Relaxed structures: Pm-3m NiAl(111) on Fd-3m HfW2(111)

7 cells of NiAl(111) on 4 of HfW2(111), with [3-1-2] along [10-1]; the film is strained by +0.0% and +0.0% in the plane and +0.2% along its normal. The learned potential PET-MAD placed the film on the substrate, for up to three pairs of terminations. DFT then relaxed up to 6 Å on each side of the interface, with the rest of the substrate held and the rest of the film rigid, and the same atoms of each slab alone.

The interface (49 Al, 24 Hf, 49 Ni and 48 W atoms), relaxed in r2SCAN+rVV10:
170
Lattice="10.6888 0 0 -5.3444 9.2568 0 0 0 38.4" pbc="T T F"
Hf 2.679 1.549 7.431
Hf 8.023 1.549 7.431
Hf 0.006 6.177 7.431
Hf 5.351 6.177 7.431
W 0.011 0.003 7.845
W 5.355 0.003 7.845
W -2.661 4.631 7.845
W 2.683 4.631 7.845
Hf 0.012 3.09 8.351
Hf 5.357 3.09 8.351
Hf -2.66 7.718 8.351
Hf 2.684 7.718 8.351
W 1.34 0.771 9.963
W 4.013 0.772 9.967
W 6.684 0.771 9.963
W 9.357 0.772 9.967
W 2.677 3.085 9.966
W 8.022 3.085 9.966
W -1.332 5.4 9.963
W 1.341 5.401 9.967
W 4.012 5.4 9.963
W 6.685 5.401 9.967
W 0.005 7.713 9.966
W 5.349 7.713 9.966
Hf 0.003 3.086 11.603
Hf 5.348 3.086 11.603
Hf -2.669 7.715 11.603
Hf 2.676 7.715 11.603
W 2.674 1.542 12.14
W 8.018 1.542 12.14
W 0.002 6.17 12.14
W 5.346 6.17 12.14
Hf 0 0 12.694
Hf 5.344 0 12.694
Hf -2.672 4.628 12.694
Hf 2.672 4.628 12.694
W 2.675 0.002 14.32
W 8.017 0 14.337
W -1.333 2.312 14.336
W 1.337 2.317 14.337
W 4.008 2.316 14.324
W 6.683 2.312 14.338
W 0 4.626 14.325
W 5.341 4.624 14.333
W -1.329 6.939 14.321
W 1.342 6.941 14.335
W 4.008 6.94 14.326
W 6.678 6.941 14.322
Hf 0.01 0.009 15.967
Hf 2.675 4.627 15.994
Hf 8.004 4.628 15.969
Hf 0.008 9.245 15.969
W 0.003 3.078 16.531
W 5.353 3.088 16.531
W -2.672 7.713 16.496
W 2.668 7.717 16.533
Hf 2.671 1.546 17.02
Hf 0.013 6.172 17.022
Hf 5.343 6.16 17.021
Hf 8.02 1.542 17.057
W 5.328 1.411 18.577
W -1.441 3.937 18.586
W 4.136 8.532 18.58
W 3.996 3.805 18.721
W 1.297 3.892 18.723
W -2.734 6.197 18.691
W 2.722 6.19 18.727
W -1.331 8.416 18.692
W -3.952 8.523 18.703
W 0.026 1.542 18.828
W 6.669 3.876 18.838
W 1.319 8.463 18.835
Ni 2.758 1.512 19.648
Ni -0.095 6.119 19.654
Ni 5.349 6.26 19.654
Al 8.004 1.533 20.093
Ni 5.721 2.25 20.715
Ni -0.939 3.132 20.718
Ni 2.661 4.622 20.718
Ni 3.184 8.466 20.712
Ni -2.684 7.698 20.977
Al 4.313 0.298 21.106
Al -1.912 5.335 21.102
Al 5.574 8.214 21.112
Al 1.274 2.678 21.19
Al 5.034 4.395 21.189
Al 1.672 6.79 21.187
Ni -0.505 1.062 22.019
Ni 7.323 3.646 22.018
Ni 1.163 9.13 22.016
Ni 3.524 2.486 22.056
Ni 0.38 4.938 22.058
Ni 4.075 6.432 22.056
Al -0.512 7.269 22.647
Al 1.942 0.547 22.657
Al 6.54 6.031 22.658
Al 5.755 1.988 22.984
Al -1.16 3.246 22.987
Al 2.659 4.615 23
Al 3.381 8.607 22.984
Ni 4.201 0.208 23.586
Ni 1.163 2.784 23.626
Ni 4.995 4.239 23.625
Ni -1.93 5.482 23.581
Ni 1.809 6.824 23.62
Ni 5.7 8.156 23.591
Ni 8.003 1.529 23.714
Al -2.685 7.697 24.42
Al -0.377 1.069 24.491
Al 3.443 2.405 24.495
Al 7.244 3.753 24.492
Al 0.356 5.032 24.496
Al 4.177 6.395 24.495
Al 1.109 9.014 24.491
Ni 1.915 0.63 25.185
Ni 6.484 5.958 25.192
Ni -0.415 7.248 25.187
Ni 5.724 1.97 25.349
Ni 3.416 8.597 25.349
Ni -1.168 3.277 25.351
Ni 2.66 4.61 25.364
Al 4.184 0.196 26.125
Al 8.001 1.518 26.125
Al 1.13 2.841 26.125
Al 4.947 4.163 26.125
Al -1.924 5.485 26.125
Al 1.893 6.808 26.125
Al 5.711 8.13 26.125
Ni -0.397 1.078 26.963
Ni 3.42 2.4 26.963
Ni 7.238 3.723 26.963
Ni 0.366 5.045 26.963
Ni 4.184 6.368 26.963
Ni -2.688 7.69 26.963
Ni 1.13 9.012 26.963
Al 1.893 0.638 27.775
Al 5.71 1.961 27.775
Al -1.161 3.283 27.775
Al 2.657 4.605 27.775
Al 6.474 5.928 27.775
Al -0.397 7.25 27.775
Al 3.42 8.573 27.775
Ni 4.183 0.195 28.571
Ni 8 1.518 28.571
Ni 1.129 2.84 28.571
Ni 4.946 4.163 28.571
Ni -1.925 5.485 28.571
Ni 1.892 6.807 28.571
Ni 5.71 8.13 28.571
Al -0.399 1.078 29.505
Al 3.419 2.4 29.505
Al 7.236 3.723 29.505
Al 0.365 5.045 29.505
Al 4.182 6.367 29.505
Al -2.689 7.69 29.505
Al 1.128 9.012 29.505
Ni 1.893 0.64 30.196
Ni 5.71 1.962 30.196
Ni -1.161 3.285 30.196
Ni 2.656 4.607 30.196
Ni 6.474 5.929 30.196
Ni -0.398 7.252 30.196
Ni 3.42 8.574 30.196
Al 4.181 0.197 31.006
Al 7.999 1.519 31.006
Al 1.127 2.841 31.006
Al 4.945 4.164 31.006
Al -1.927 5.486 31.006
Al 1.891 6.809 31.006
Al 5.708 8.131 31.006

The strained slab of Pm-3m NiAl(111) alone (49 Al and 49 Ni atoms), relaxed in r2SCAN+rVV10:
98
Lattice="10.6888 0 0 -5.3444 9.2568 0 0 0 24" pbc="T T F"
Ni 1.888 0.652 6.807
Ni 5.706 1.976 6.807
Ni -1.165 3.298 6.807
Ni 2.651 4.62 6.807
Ni 6.47 5.943 6.807
Ni -0.402 7.266 6.807
Ni 3.415 8.588 6.807
Al 4.18 0.213 7.314
Al 7.998 1.535 7.314
Al 1.126 2.857 7.314
Al 4.943 4.18 7.314
Al -1.927 5.502 7.314
Al 1.889 6.824 7.314
Al 5.706 8.147 7.314
Ni -0.401 1.095 8.138
Ni 3.417 2.418 8.138
Ni 7.234 3.741 8.138
Ni 0.363 5.062 8.138
Ni 4.18 6.385 8.138
Ni -2.691 7.707 8.138
Ni 1.126 9.03 8.138
Al 1.89 0.652 9.065
Al 5.708 1.975 9.065
Al -1.164 3.297 9.065
Al 2.654 4.619 9.065
Al 6.471 5.942 9.065
Al -0.4 7.264 9.065
Al 3.417 8.587 9.065
Ni 4.18 0.21 9.838
Ni 7.998 1.533 9.839
Ni 1.126 2.855 9.838
Ni 4.944 4.178 9.838
Ni -1.928 5.5 9.838
Ni 1.89 6.822 9.838
Ni 5.707 8.145 9.838
Al -0.4 1.092 10.657
Al 3.417 2.414 10.657
Al 7.235 3.737 10.657
Al 0.363 5.059 10.657
Al 4.181 6.381 10.657
Al -2.691 7.704 10.657
Al 1.127 9.026 10.657
Ni 1.893 0.655 11.489
Ni 5.71 1.978 11.489
Ni -1.162 3.3 11.489
Ni 2.656 4.622 11.489
Ni 6.474 5.945 11.489
Ni -0.398 7.268 11.489
Ni 3.419 8.59 11.489
Al 4.183 0.207 12.31
Al 8 1.529 12.31
Al 1.129 2.851 12.31
Al 4.947 4.174 12.31
Al -1.925 5.496 12.31
Al 1.893 6.819 12.31
Al 5.71 8.141 12.31
Ni -0.398 1.089 13.148
Ni 3.42 2.411 13.148
Ni 7.237 3.734 13.148
Ni 0.366 5.056 13.148
Ni 4.183 6.378 13.148
Ni -2.688 7.701 13.148
Ni 1.129 9.023 13.148
Al 1.893 0.649 13.961
Al 5.71 1.972 13.961
Al -1.161 3.294 13.961
Al 2.656 4.616 13.961
Al 6.473 5.939 13.961
Al -0.398 7.261 13.961
Al 3.42 8.584 13.961
Ni 4.183 0.206 14.756
Ni 8 1.529 14.756
Ni 1.128 2.851 14.756
Ni 4.946 4.173 14.756
Ni -1.925 5.496 14.756
Ni 1.892 6.818 14.756
Ni 5.71 8.141 14.756
Al -0.399 1.089 15.69
Al 3.418 2.411 15.69
Al 7.236 3.733 15.69
Al 0.364 5.056 15.69
Al 4.182 6.378 15.69
Al -2.69 7.701 15.69
Al 1.128 9.023 15.69
Ni 1.893 0.651 16.382
Ni 5.71 1.973 16.382
Ni -1.161 3.295 16.382
Ni 2.656 4.618 16.382
Ni 6.473 5.94 16.382
Ni -0.398 7.263 16.382
Ni 3.419 8.585 16.382
Al 4.181 0.208 17.191
Al 7.998 1.53 17.191
Al 1.127 2.852 17.191
Al 4.944 4.175 17.191
Al -1.927 5.497 17.191
Al 1.89 6.82 17.191
Al 5.708 8.142 17.191

The interface (49 Al, 24 Hf, 49 Ni and 48 W atoms), relaxed in r2SCAN+rVV10:
170
Lattice="10.6888 0 0 -5.3444 9.2568 0 0 0 38.4" pbc="T T F"
W 1.317 0.75 7.604
W 6.662 0.75 7.604
W 4.035 0.751 7.607
W 9.38 0.751 7.607
W 2.672 3.108 7.606
W 8.017 3.108 7.606
W -1.355 5.378 7.604
W 1.363 5.379 7.607
W 3.989 5.378 7.604
W 6.707 5.379 7.607
W 0 7.736 7.606
W 5.344 7.736 7.606
Hf 0.002 3.085 9.085
Hf 5.346 3.085 9.085
Hf -2.67 7.713 9.085
Hf 2.674 7.713 9.085
W 2.674 1.541 9.712
W 8.019 1.541 9.712
W 0.002 6.17 9.712
W 5.346 6.17 9.712
Hf -2.671 4.627 10.216
Hf 2.673 4.627 10.216
Hf -5.343 9.256 10.216
Hf 0.001 9.256 10.216
W -1.334 2.314 11.883
W 1.336 2.314 11.884
W 4.01 2.314 11.883
W 6.68 2.314 11.884
W 0 4.626 11.882
W 5.344 4.626 11.882
W -4.007 6.943 11.883
W -1.336 6.942 11.884
W 1.338 6.943 11.883
W 4.008 6.942 11.884
W -2.672 9.254 11.882
W 2.672 9.254 11.882
Hf 0 0 13.524
Hf 5.344 0 13.524
Hf -2.672 4.628 13.524
Hf 2.672 4.628 13.524
W 0.018 3.106 14.066
W 5.321 3.091 14.068
W -2.673 7.714 14.063
W 2.681 7.688 14.066
Hf 8.015 1.543 14.542
Hf 2.666 1.56 14.644
Hf 0.016 6.17 14.643
Hf 5.332 6.158 14.644
W 5.317 1.504 16.201
W 0.005 1.588 16.229
W 6.641 3.839 16.231
W -1.355 3.9 16.201
W -2.693 6.166 16.245
W -4.001 8.506 16.246
W -1.321 8.468 16.245
W 1.374 8.461 16.231
W 4.057 8.483 16.202
W 3.969 3.833 16.358
W 1.336 3.907 16.359
W 2.715 6.15 16.361
Hf 8.019 1.547 17.564
Hf 2.629 1.578 17.932
Hf 5.335 6.117 17.941
Hf 0.052 6.193 17.935
W 0.116 0.168 18.463
W 7.814 4.639 18.463
W 0.089 9.075 18.462
Hf -2.664 7.708 18.714
Hf 5.475 2.726 18.794
Hf -0.371 3.153 18.794
W 2.67 4.632 18.795
Hf 2.919 8.014 18.801
Ni 8.012 1.541 20.106
Ni 4.014 0.339 20.309
Ni 5.09 4.503 20.343
Ni -1.718 5.603 20.31
Ni 1.565 6.79 20.345
Ni 5.706 7.943 20.31
Ni 1.348 2.601 20.359
Al 3.557 2.608 20.864
Al 0.475 4.876 20.872
Al 3.974 6.402 20.867
Al -0.431 1.032 20.971
Al 7.324 3.744 20.973
Al 1.097 9.108 20.973
Al -2.684 7.712 21.316
Ni 5.724 2.026 21.79
Ni -1.116 3.28 21.782
Ni 2.667 4.622 21.832
Ni 3.389 8.572 21.782
Ni 1.883 0.656 21.872
Ni 6.494 5.939 21.873
Ni -0.386 7.29 21.869
Al 8.007 1.539 22.614
Al 4.203 0.245 22.694
Al 1.132 2.858 22.702
Al 4.96 4.186 22.693
Al -1.903 5.483 22.695
Al 1.89 6.83 22.693
Al 5.685 8.149 22.695
Ni 3.415 2.419 23.435
Ni 0.367 5.076 23.439
Ni 4.19 6.384 23.434
Ni -0.397 1.101 23.466
Ni 7.244 3.742 23.466
Ni 1.135 9.036 23.468
Ni -2.687 7.711 23.606
Al 1.887 0.666 24.325
Al 5.713 1.984 24.3
Al -1.153 3.297 24.3
Al 2.662 4.622 24.31
Al 6.473 5.931 24.324
Al -0.38 7.273 24.323
Al 3.42 8.588 24.298
Ni 4.181 0.227 25.132
Ni 8.001 1.535 25.095
Ni 1.133 2.861 25.141
Ni 4.951 4.184 25.137
Ni -1.908 5.503 25.137
Ni 1.899 6.827 25.134
Ni 5.703 8.141 25.133
Al -0.396 1.089 25.957
Al 3.421 2.411 25.957
Al 7.239 3.734 25.957
Al 0.367 5.056 25.957
Al 4.185 6.379 25.957
Al -2.686 7.701 25.957
Al 1.131 9.023 25.957
Ni 1.895 0.649 26.795
Ni 5.712 1.971 26.795
Ni -1.159 3.294 26.795
Ni 2.658 4.616 26.795
Ni 6.475 5.939 26.795
Ni -0.396 7.261 26.795
Ni 3.421 8.583 26.795
Al 4.185 0.209 27.608
Al 8.002 1.532 27.608
Al 1.131 2.854 27.608
Al 4.948 4.176 27.608
Al -1.923 5.499 27.608
Al 1.894 6.821 27.608
Al 5.712 8.143 27.608
Ni -0.397 1.089 28.403
Ni 3.421 2.411 28.403
Ni 7.238 3.733 28.403
Ni 0.367 5.056 28.403
Ni 4.184 6.378 28.403
Ni -2.687 7.701 28.403
Ni 1.13 9.023 28.403
Al 1.893 0.649 29.338
Al 5.71 1.971 29.338
Al -1.161 3.293 29.338
Al 2.656 4.616 29.338
Al 6.474 5.938 29.338
Al -0.397 7.261 29.338
Al 3.42 8.583 29.338
Ni 4.185 0.211 30.029
Ni 8.002 1.533 30.029
Ni 1.131 2.855 30.029
Ni 4.948 4.178 30.029
Ni -1.923 5.5 30.029
Ni 1.894 6.823 30.029
Ni 5.712 8.145 30.029
Al -0.398 1.09 30.838
Al 3.419 2.412 30.838
Al 7.237 3.735 30.838
Al 0.365 5.057 30.838
Al 4.183 6.38 30.838
Al -2.689 7.702 30.838
Al 1.129 9.024 30.838

The interface (49 Al, 24 Hf, 49 Ni and 48 W atoms), relaxed in r2SCAN+rVV10:
170
Lattice="10.6888 0 0 -5.3444 9.2568 0 0 0 38.4" pbc="T T F"
Hf 2.679 1.549 7.453
Hf 8.023 1.549 7.453
Hf 0.006 6.177 7.453
Hf 5.351 6.177 7.453
W 0.011 0.003 7.866
W 5.355 0.003 7.866
W -2.661 4.631 7.866
W 2.683 4.631 7.866
Hf 0.012 3.09 8.373
Hf 5.357 3.09 8.373
Hf -2.66 7.718 8.373
Hf 2.684 7.718 8.373
W 1.34 0.771 9.984
W 4.013 0.772 9.988
W 6.684 0.771 9.984
W 9.357 0.772 9.988
W 2.677 3.085 9.988
W 8.022 3.085 9.988
W -1.332 5.4 9.984
W 1.341 5.401 9.988
W 4.012 5.4 9.984
W 6.685 5.401 9.988
W 0.005 7.713 9.988
W 5.349 7.713 9.988
Hf 0.003 3.086 11.625
Hf 5.348 3.086 11.625
Hf -2.669 7.715 11.625
Hf 2.676 7.715 11.625
W 2.674 1.542 12.162
W 8.018 1.542 12.162
W 0.002 6.17 12.162
W 5.346 6.17 12.162
Hf 0 0 12.716
Hf 5.344 0 12.716
Hf -2.672 4.628 12.716
Hf 2.672 4.628 12.716
W 6.679 2.313 14.344
W 5.343 4.621 14.342
W -4.002 6.942 14.34
W 1.34 6.945 14.346
W 4.008 6.943 14.344
W -2.67 9.251 14.343
W 8.017 0.005 14.352
W -1.335 2.315 14.361
W 1.339 2.312 14.361
W 4.004 2.308 14.352
W 0.004 4.626 14.359
W -1.327 6.937 14.356
Hf 10.684 0.002 15.988
Hf -2.665 4.629 15.99
Hf 2.675 4.618 15.99
Hf 0.002 9.252 16.029
W 5.317 3.075 16.54
W -2.65 7.689 16.541
W 2.685 7.738 16.541
W 0.002 3.082 16.561
Hf 2.678 1.549 17.043
Hf 8.031 1.533 17.043
Hf -0.01 6.159 17.045
Hf 5.348 6.168 16.995
W 6.784 3.872 18.511
W 2.638 6.064 18.513
W -4.079 8.561 18.507
W 0.012 1.556 18.804
W 5.318 1.575 18.763
W -1.327 3.838 18.801
W 1.323 3.853 18.801
W -1.353 8.437 18.768
W 1.384 8.484 18.771
W 3.994 3.868 18.907
W -2.673 6.145 18.912
W 4.028 8.498 18.897
Ni 5.333 6.17 19.553
Al 2.638 1.595 19.874
Al 8.088 1.555 19.878
Al -0.029 6.097 19.878
Al 5.343 0.007 20.848
Al 5.908 4.103 20.83
Al 3.251 6.736 20.827
Al -3.828 7.701 20.827
Ni 0.754 0.71 21.193
Ni 8.248 3.639 21.191
Ni 1.685 4.935 21.203
Ni 4.433 2.23 21.392
Al 0.004 3.093 21.363
Ni -1.464 7.363 21.392
Ni 2.38 8.945 21.391
Al 3.032 0.366 22.221
Al 6.81 1.823 22.219
Al 3.756 4.399 22.211
Al -3.015 5.693 22.212
Al 0.838 7.077 22.218
Al 4.597 8.439 22.212
Ni 9.226 1.475 22.663
Ni 2.138 2.633 22.68
Ni -0.678 5.165 22.684
Ni 6.08 3.945 23.12
Ni 3.042 6.652 23.12
Ni -3.784 7.93 23.119
Ni -0.005 9.255 23.125
Al 0.74 0.896 23.73
Al 8.413 3.533 23.733
Al 1.523 4.831 23.734
Al 5.342 6.174 23.735
Al 4.483 2.203 23.821
Al -1.482 7.412 23.82
Al 2.331 8.901 23.82
Ni -0.003 3.087 24.337
Ni 3.033 0.393 24.669
Ni 6.832 1.802 24.665
Ni 3.831 4.442 24.655
Ni -3.094 5.724 24.651
Ni 0.808 7.067 24.665
Ni 4.603 8.342 24.655
Al 9.183 1.356 25.371
Al 2.242 2.65 25.374
Al -0.752 5.246 25.376
Al 6.098 3.97 25.503
Al 3.054 6.609 25.503
Al -3.825 7.925 25.501
Al -0.008 9.255 25.502
Ni 0.757 0.877 26.266
Ni 4.575 2.199 26.266
Ni 8.392 3.522 26.266
Ni 1.521 4.844 26.266
Ni 5.338 6.166 26.266
Ni -1.533 7.489 26.266
Ni 2.284 8.811 26.266
Al 3.047 0.434 27.118
Al 6.865 1.756 27.118
Al -0.007 3.079 27.118
Al 3.811 4.401 27.118
Al -3.06 5.723 27.118
Al 0.757 7.046 27.118
Al 4.574 8.368 27.118
Ni 9.155 1.314 27.912
Ni 2.284 2.636 27.912
Ni 6.101 3.959 27.912
Ni -0.77 5.281 27.912
Ni 3.047 6.604 27.912
Ni -3.824 7.926 27.912
Ni -0.007 9.248 27.912
Al 0.757 0.875 28.703
Al 4.574 2.197 28.703
Al 8.391 3.519 28.703
Al 1.52 4.842 28.703
Al 5.337 6.164 28.703
Al -1.534 7.487 28.703
Al 2.283 8.809 28.703
Ni 3.047 0.436 29.611
Ni 6.865 1.758 29.611
Ni -0.007 3.081 29.611
Ni 3.811 4.403 29.611
Ni -3.061 5.725 29.611
Ni 0.757 7.048 29.611
Ni 4.574 8.37 29.611
Al 9.155 1.318 30.448
Al 2.284 2.64 30.448
Al 6.101 3.962 30.448
Al -0.77 5.285 30.448
Al 3.047 6.607 30.448
Al -3.824 7.929 30.448
Al -0.007 9.252 30.448
Ni 0.758 0.878 30.962
Ni 4.576 2.2 30.962
Ni 8.393 3.523 30.962
Ni 1.522 4.845 30.962
Ni 5.339 6.168 30.962
Ni -1.532 7.49 30.962
Ni 2.285 8.812 30.962

The strained slab of Pm-3m NiAl(111) alone (49 Al and 49 Ni atoms), relaxed in r2SCAN+rVV10:
98
Lattice="10.6888 0 0 -5.3444 9.2568 0 0 0 24" pbc="T T F"
Al 5.338 0.006 6.801
Al 9.156 1.328 6.801
Al 2.285 2.651 6.801
Al 6.102 3.973 6.801
Al -0.769 5.295 6.801
Al 3.048 6.618 6.801
Al -3.823 7.94 6.801
Ni 0.756 0.889 7.636
Ni 4.574 2.211 7.636
Ni 8.391 3.534 7.636
Ni 1.52 4.856 7.636
Ni 5.337 6.178 7.636
Ni -1.534 7.501 7.636
Ni 2.283 8.823 7.636
Al 3.045 0.448 8.289
Al 6.862 1.77 8.289
Al -0.009 3.093 8.289
Al 3.808 4.415 8.289
Al -3.063 5.737 8.289
Al 0.755 7.06 8.289
Al 4.572 8.382 8.289
Ni 5.335 0.011 9.221
Ni 9.153 1.333 9.221
Ni 2.281 2.655 9.221
Ni 6.099 3.978 9.221
Ni -0.773 5.3 9.221
Ni 3.045 6.622 9.221
Ni -3.827 7.945 9.221
Al 0.754 0.888 10.039
Al 4.572 2.21 10.039
Al 8.389 3.533 10.039
Al 1.518 4.855 10.039
Al 5.335 6.177 10.039
Al -1.536 7.5 10.039
Al 2.281 8.822 10.039
Ni 3.044 0.449 10.827
Ni 6.862 1.771 10.827
Ni -0.01 3.094 10.827
Ni 3.808 4.416 10.827
Ni -3.064 5.738 10.827
Ni 0.754 7.061 10.827
Ni 4.571 8.383 10.827
Al 5.337 0.005 11.683
Al 9.154 1.327 11.683
Al 2.283 2.65 11.683
Al 6.1 3.972 11.683
Al -0.771 5.294 11.683
Al 3.046 6.617 11.683
Al -3.825 7.939 11.683
Ni 0.757 0.881 12.495
Ni 4.575 2.203 12.495
Ni 8.392 3.526 12.495
Ni 1.521 4.848 12.495
Ni 5.338 6.17 12.495
Ni -1.533 7.493 12.495
Ni 2.284 8.815 12.495
Al 3.047 0.438 13.346
Al 6.865 1.76 13.346
Al -0.007 3.083 13.346
Al 3.811 4.405 13.346
Al -3.06 5.727 13.346
Al 0.757 7.05 13.346
Al 4.574 8.372 13.346
Ni 9.155 1.318 14.141
Ni 2.284 2.641 14.141
Ni 6.101 3.963 14.141
Ni -0.77 5.285 14.141
Ni 3.047 6.608 14.141
Ni -3.824 7.93 14.141
Ni -0.007 9.253 14.141
Al 0.756 0.879 14.932
Al 4.574 2.201 14.932
Al 8.391 3.523 14.932
Al 1.52 4.846 14.932
Al 5.337 6.168 14.932
Al -1.534 7.491 14.932
Al 2.284 8.813 14.932
Ni 3.047 0.44 15.84
Ni 6.865 1.762 15.84
Ni -0.007 3.085 15.84
Ni 3.811 4.407 15.84
Ni -3.061 5.73 15.84
Ni 0.757 7.052 15.84
Ni 4.574 8.374 15.84
Al 5.338 -0.001 16.677
Al 9.155 1.322 16.677
Al 2.284 2.644 16.677
Al 6.101 3.966 16.677
Al -0.77 5.289 16.677
Al 3.047 6.611 16.677
Al -3.824 7.934 16.677
Ni 0.758 0.882 17.191
Ni 4.576 2.204 17.191
Ni 8.393 3.527 17.191
Ni 1.522 4.849 17.191
Ni 5.339 6.172 17.191
Ni -1.532 7.494 17.191
Ni 2.285 8.816 17.191
